Relaxed surfaces of ScCTiN (P4/nmm)

Miller indices refer to the conventional cell with roughly a = 3.1 Å, c = 8.8 Å. A slab's termination, or an adsorbate's site, needn't be the most stable one. Unless it was free, the lattice is the bulk crystal's, which may come from another functional.

A (001) slab (2 C, 2 N, 2 Sc and 2 Ti atoms), relaxed in r2SCAN:
8
Lattice="3.1116 0 0 0 3.1116 0 0 0 21.5317" pbc="T T F"
N 0.778 0.778 7.531
Sc 2.334 2.334 7.494
Ti 0.778 0.778 9.677
C 2.334 2.334 9.705
C 0.778 0.778 11.827
Ti 2.334 2.334 11.855
Sc 0.778 0.778 14.037
N 2.334 2.334 14.001

A (001) slab with H added as an adsorbate (8 C, 1 H, 8 N, 8 Sc and 8 Ti atoms), relaxed in r2SCAN with the first 16 atoms held:
33
Lattice="6.2232 0 0 0 6.2232 0 0 0 21.5317" pbc="T T F"
Sc 2.334 2.334 6.244
Sc 5.445 2.334 6.244
Sc 2.334 5.445 6.244
Sc 5.445 5.445 6.244
N 0.778 0.778 6.281
N 3.889 0.778 6.281
N 0.778 3.889 6.281
N 3.889 3.889 6.281
Ti 0.778 0.778 8.427
Ti 3.889 0.778 8.427
Ti 0.778 3.889 8.427
Ti 3.889 3.889 8.427
C 2.334 2.334 8.455
C 5.445 2.334 8.455
C 2.334 5.445 8.455
C 5.445 5.445 8.455
Ti 2.334 2.334 10.48
C 0.789 0.789 10.597
C 3.878 0.789 10.597
Ti 5.445 2.334 10.603
C 0.789 3.878 10.597
C 3.878 3.879 10.597
Ti 2.334 5.445 10.603
Ti 5.445 5.445 10.571
Sc 0.751 0.751 12.796
Sc 3.916 0.751 12.796
N 5.445 2.334 12.79
Sc 0.751 3.916 12.796
Sc 3.916 3.916 12.796
N 2.333 5.445 12.79
N 5.445 5.445 12.814
N 2.333 2.334 13.16
H 2.334 2.334 14.196

A (001) slab (8 C, 8 N, 8 Sc and 8 Ti atoms), relaxed in r2SCAN with the first 16 atoms held:
32
Lattice="6.2232 0 0 0 6.2232 0 0 0 21.5317" pbc="T T F"
Sc 2.334 2.334 6.244
Sc 5.445 2.334 6.244
Sc 2.334 5.445 6.244
Sc 5.445 5.445 6.244
N 0.778 0.778 6.281
N 3.889 0.778 6.281
N 0.778 3.889 6.281
N 3.889 3.889 6.281
Ti 0.778 0.778 8.427
Ti 3.889 0.778 8.427
Ti 0.778 3.889 8.427
Ti 3.889 3.889 8.427
C 2.334 2.334 8.455
C 5.445 2.334 8.455
C 2.334 5.445 8.455
C 5.445 5.445 8.455
C 0.778 0.779 10.576
C 3.889 0.778 10.576
Ti 2.334 2.334 10.602
Ti 5.445 2.334 10.605
C 0.778 3.889 10.576
C 3.889 3.889 10.576
Ti 2.334 5.445 10.605
Ti 5.445 5.445 10.607
Sc 0.778 0.779 12.789
Sc 3.889 0.779 12.789
N 2.333 2.334 12.759
N 5.445 2.334 12.75
Sc 0.778 3.889 12.789
Sc 3.889 3.889 12.789
N 2.333 5.445 12.75
N 5.445 5.445 12.754
